Relaxed structures from a DFT study of SF6 adsorbed on TiN(111), with a full layer of NH in the places of the next N

They can include metastable forms and reference structures, such as a clean host or a free molecule. Learned potentials proposed many of the starting structures, and made any amorphous part.

A slab (F6H12N48O12STi48), relaxed in vdW-DF2 with the first 48 atoms held:
127
Lattice="10.6041 0 0 -5.3021 9.1834 0 0 0 31.7688" pbc="T T F"
O 1.768 0 5.124
O 7.069 0 5.124
O -0.883 1.531 5.124
O 4.418 1.531 5.124
O 1.768 3.061 5.124
O 7.069 3.061 5.124
O -0.883 4.592 5.124
O 4.418 4.592 5.124
O -3.535 6.122 5.124
O 1.768 6.122 5.124
O -0.883 7.653 5.124
O 4.418 7.653 5.124
Ti 3.534 0 6.098
Ti 8.837 0 6.098
Ti 0.883 1.531 6.098
Ti 6.186 1.531 6.098
Ti -1.768 3.061 6.098
Ti 3.534 3.061 6.098
Ti 0.883 4.592 6.098
Ti 6.186 4.592 6.098
Ti -1.768 6.122 6.098
Ti 3.534 6.122 6.098
Ti -4.418 7.653 6.098
Ti 0.883 7.653 6.098
N 0 0 7.348
N 5.302 0 7.348
N 2.651 1.531 7.348
N 7.953 1.531 7.348
N 0 3.061 7.348
N 5.302 3.061 7.348
N -2.651 4.592 7.348
N 2.651 4.592 7.348
N 0 6.122 7.348
N 5.302 6.122 7.348
N -2.651 7.653 7.348
N 2.651 7.653 7.348
Ti 1.768 0 8.597
Ti 7.069 0 8.597
Ti -0.883 1.531 8.597
Ti 4.418 1.531 8.597
Ti 1.768 3.061 8.597
Ti 7.069 3.061 8.597
Ti -0.883 4.592 8.597
Ti 4.418 4.592 8.597
Ti -3.535 6.122 8.597
Ti 1.768 6.122 8.597
Ti -0.883 7.653 8.597
Ti 4.418 7.653 8.597
N 3.538 0.002 9.841
N 8.837 0.001 9.846
N 0.882 1.531 9.844
N 6.191 1.541 9.846
N 3.535 3.065 9.848
N 0.878 4.592 9.85
N -1.766 6.121 9.845
N 3.533 6.121 9.848
N -4.416 7.647 9.846
N 0.885 7.654 9.845
N -1.767 3.063 9.851
N 6.187 4.593 9.851
Ti 5.312 0.025 11.065
Ti 2.651 1.533 11.091
Ti 7.961 1.529 11.099
Ti 0.005 3.049 11.096
Ti 5.299 3.072 11.101
Ti -2.645 4.604 11.104
Ti 2.635 4.594 11.096
Ti -0.003 6.128 11.096
Ti 5.293 6.122 11.094
Ti -2.638 7.655 11.081
Ti 2.656 7.654 11.107
Ti 5.304 9.172 11.078
N 1.763 0.001 12.317
N 7.069 0.005 12.338
N -0.889 1.538 12.342
N 4.42 1.53 12.336
N 1.77 3.066 12.347
N 7.068 3.058 12.338
N -0.883 4.596 12.347
N 4.431 4.592 12.347
N -3.528 6.126 12.34
N 1.768 6.118 12.345
N -0.893 7.644 12.318
N 4.42 7.659 12.347
Ti 3.545 0 13.589
Ti 0.888 1.55 13.614
Ti 6.182 1.503 13.635
Ti 3.526 3.049 13.65
Ti 0.881 4.614 13.633
Ti 3.542 6.127 13.63
Ti -4.415 7.665 13.592
Ti 0.893 7.656 13.588
Ti 8.86 0.008 13.652
Ti -1.792 3.108 13.685
Ti 6.216 4.585 13.698
Ti -1.808 6.094 13.759
N 7.943 4.587 14.632
N 0 9.179 14.644
N 0.018 0.003 14.686
N 2.647 1.524 14.661
N 7.952 1.524 14.692
N 0.002 3.06 14.686
N 5.295 3.05 14.692
N 2.65 4.594 14.693
N 0.005 6.141 14.69
N 5.298 6.127 14.684
N -2.649 7.671 14.666
N 2.651 7.655 14.681
H 0.156 0 15.7
H 2.604 1.317 15.669
H 7.911 1.573 15.713
H 0.006 3.044 15.708
H 5.338 3.002 15.714
H 2.65 4.577 15.714
H 5.343 6.164 15.704
H -0.037 6.289 15.705
H 2.585 7.667 15.7
H -2.688 7.866 15.679
H -0.082 8.994 15.658
H 7.653 4.061 16.299
F 7.404 3.597 17.105
F -0.492 7.972 17.135
F -3.105 9.141 17.075
F 4.31 1.158 17.512
S -1.566 9.077 18.396
F 2.89 0.972 19.372
F -0.231 9.162 19.4

A slab (F6H12N48O12STi48), relaxed in rev-vdW-DF2 with the first 48 atoms held:
127
Lattice="10.362 0 0 -5.181 8.9737 0 0 0 31.0434" pbc="T T F"
O 1.727 0 5.007
O 6.908 0 5.007
O -0.863 1.496 5.007
O 4.317 1.496 5.007
O 1.727 2.991 5.007
O 6.908 2.991 5.007
O -0.863 4.487 5.007
O 4.317 4.487 5.007
O -3.454 5.982 5.007
O 1.727 5.982 5.007
O -0.863 7.479 5.007
O 4.317 7.479 5.007
Ti 3.454 0 5.958
Ti 8.635 0 5.958
Ti 0.863 1.496 5.958
Ti 6.045 1.496 5.958
Ti -1.727 2.991 5.958
Ti 3.454 2.991 5.958
Ti 0.863 4.487 5.958
Ti 6.045 4.487 5.958
Ti -1.727 5.982 5.958
Ti 3.454 5.982 5.958
Ti -4.317 7.479 5.958
Ti 0.863 7.479 5.958
N 0 0 7.18
N 5.181 0 7.18
N 2.591 1.496 7.18
N 7.772 1.496 7.18
N 0 2.991 7.18
N 5.181 2.991 7.18
N -2.591 4.487 7.18
N 2.591 4.487 7.18
N 0 5.982 7.18
N 5.181 5.982 7.18
N -2.591 7.479 7.18
N 2.591 7.479 7.18
Ti 1.727 0 8.401
Ti 6.908 0 8.401
Ti -0.863 1.496 8.401
Ti 4.317 1.496 8.401
Ti 1.727 2.991 8.401
Ti 6.908 2.991 8.401
Ti -0.863 4.487 8.401
Ti 4.317 4.487 8.401
Ti -3.454 5.982 8.401
Ti 1.727 5.982 8.401
Ti -0.863 7.479 8.401
Ti 4.317 7.479 8.401
N 0.865 1.489 9.623
N 6.044 1.496 9.623
N -1.72 2.981 9.609
N 3.462 3.006 9.612
N 0.865 4.49 9.623
N 6.045 4.493 9.625
N -1.731 5.988 9.625
N 3.459 5.986 9.626
N -4.317 7.479 9.624
N 0.851 7.479 9.614
N -1.732 8.971 9.626
N 3.461 8.971 9.623
Ti 2.614 1.536 10.815
Ti 7.785 1.493 10.841
Ti -0.001 2.981 10.836
Ti 5.18 3.007 10.843
Ti -2.568 4.453 10.811
Ti 2.604 4.493 10.85
Ti -0.009 5.993 10.846
Ti 2.551 7.48 10.816
Ti -0.009 8.968 10.849
Ti 5.207 6.023 10.894
Ti -2.632 7.482 10.89
Ti -5.157 8.94 10.887
N 1.743 0.034 12.037
N -3.433 5.947 12.034
N 4.289 7.483 12.04
N -0.857 1.49 12.052
N 4.308 1.494 12.063
N 1.731 2.993 12.059
N 6.91 2.995 12.055
N -0.867 4.49 12.056
N 4.326 4.498 12.066
N 1.734 5.992 12.062
N -0.876 7.479 12.068
N 1.729 8.971 12.062
Ti 0.885 1.476 13.248
Ti 6.05 1.495 13.298
Ti -1.718 2.986 13.305
Ti 3.467 3.006 13.331
Ti 0.864 4.493 13.296
Ti 6.067 4.536 13.271
Ti -1.788 6.003 13.275
Ti 3.496 6.031 13.267
Ti 0.855 7.48 13.339
Ti 3.473 8.945 13.25
Ti -1.796 8.959 13.28
N 7.765 1.498 14.348
N 5.166 0.003 14.362
N 2.592 1.507 14.366
N 0.002 3.001 14.354
N 5.187 2.992 14.363
N -2.583 4.476 14.36
N 2.595 4.497 14.36
N -0.009 5.981 14.363
N 2.581 7.482 14.356
N -0.06 0.136 14.534
N 5.174 5.905 14.528
N -2.577 7.46 14.486
H 4.796 5.394 15.34
H -1.981 7.497 15.326
Ti 5.926 7.572 15.325
H 5.167 0.065 15.385
H -0.387 0.678 15.355
H 2.546 1.458 15.389
H 7.807 1.459 15.373
H 0.014 2.967 15.379
H 5.261 2.964 15.384
H 2.534 4.55 15.382
H 7.775 4.471 15.385
H -0.027 5.905 15.385
H 2.745 7.468 15.37
F 4.439 7.332 16.602
F -3.532 8.014 16.863
F 9.294 1.346 17.086
F 2.529 8.739 17.675
S 3.99 8.955 18.269
F 8.742 1.067 19.361
F 3.689 7.737 19.356

A slab (F6H12N48O12STi48), relaxed in vdW-DF2 with the first 48 atoms held:
127
Lattice="10.6041 0 0 -5.3021 9.1834 0 0 0 31.7688" pbc="T T F"
O 1.768 0 5.124
O 7.069 0 5.124
O -0.883 1.531 5.124
O 4.418 1.531 5.124
O 1.768 3.061 5.124
O 7.069 3.061 5.124
O -0.883 4.592 5.124
O 4.418 4.592 5.124
O -3.535 6.122 5.124
O 1.768 6.122 5.124
O -0.883 7.653 5.124
O 4.418 7.653 5.124
Ti 3.534 0 6.098
Ti 8.837 0 6.098
Ti 0.883 1.531 6.098
Ti 6.186 1.531 6.098
Ti -1.768 3.061 6.098
Ti 3.534 3.061 6.098
Ti 0.883 4.592 6.098
Ti 6.186 4.592 6.098
Ti -1.768 6.122 6.098
Ti 3.534 6.122 6.098
Ti -4.418 7.653 6.098
Ti 0.883 7.653 6.098
N 0 0 7.348
N 5.302 0 7.348
N 2.651 1.531 7.348
N 7.953 1.531 7.348
N 0 3.061 7.348
N 5.302 3.061 7.348
N -2.651 4.592 7.348
N 2.651 4.592 7.348
N 0 6.122 7.348
N 5.302 6.122 7.348
N -2.651 7.653 7.348
N 2.651 7.653 7.348
Ti 1.768 0 8.597
Ti 7.069 0 8.597
Ti -0.883 1.531 8.597
Ti 4.418 1.531 8.597
Ti 1.768 3.061 8.597
Ti 7.069 3.061 8.597
Ti -0.883 4.592 8.597
Ti 4.418 4.592 8.597
Ti -3.535 6.122 8.597
Ti 1.768 6.122 8.597
Ti -0.883 7.653 8.597
Ti 4.418 7.653 8.597
N 0.886 1.524 9.846
N 6.185 1.531 9.848
N -1.76 3.05 9.831
N 3.544 3.076 9.835
N 0.885 4.594 9.848
N 6.188 4.598 9.848
N -1.772 6.127 9.848
N 3.538 6.126 9.849
N -4.418 7.653 9.847
N 0.869 7.654 9.837
N -1.772 9.181 9.849
N 3.54 9.179 9.846
Ti 7.974 1.526 11.093
Ti 2.683 1.582 11.063
Ti -0.002 3.042 11.087
Ti 5.301 3.084 11.096
Ti -2.622 4.546 11.06
Ti 2.669 4.597 11.104
Ti -0.015 6.135 11.099
Ti 2.597 7.652 11.064
Ti -0.014 9.174 11.103
Ti 5.334 6.176 11.162
Ti -2.708 7.657 11.158
Ti -5.271 9.135 11.154
N 1.792 0.048 12.307
N -0.878 1.525 12.331
N 4.409 1.533 12.338
N 1.772 3.063 12.336
N 7.074 3.062 12.332
N -0.887 4.589 12.332
N 4.427 4.603 12.347
N -3.505 6.072 12.306
N 1.77 6.132 12.339
N -0.899 7.653 12.349
N 4.373 7.656 12.31
N 1.766 9.18 12.338
Ti 0.907 1.502 13.549
Ti 6.192 1.529 13.614
Ti -1.76 3.059 13.64
Ti 0.883 4.598 13.611
Ti 6.205 4.658 13.582
Ti -1.845 6.155 13.586
Ti 3.587 6.177 13.574
Ti 3.56 9.148 13.552
Ti -1.849 9.161 13.587
Ti 3.547 3.073 13.667
Ti 0.875 7.654 13.674
N 5.289 0.002 14.673
N 2.652 1.541 14.679
N 7.946 1.535 14.659
N 0 3.071 14.665
N 5.307 3.06 14.675
N -2.643 4.581 14.675
N 2.654 4.6 14.671
N -0.009 6.121 14.676
N 2.641 7.657 14.67
N -2.645 7.632 14.818
N -0.051 0.121 14.859
N 5.305 6.055 14.854
H 5.272 0.066 15.692
H -0.37 0.664 15.673
H 2.605 1.49 15.697
H 7.985 1.489 15.679
H 0.023 3.034 15.685
H 5.384 3.044 15.693
H 7.955 4.583 15.695
H 2.605 4.66 15.689
H 4.937 5.555 15.67
H -0.038 6.047 15.693
H 2.769 7.65 15.683
H -2.06 7.671 15.66
Ti 6.065 7.756 15.689
F 4.582 7.485 16.984
F -3.612 8.264 17.229
F 9.492 1.365 17.448
F 2.57 8.928 18.053
S 4.044 9.173 18.674
F 8.898 1.104 19.766
F 3.749 7.942 19.798
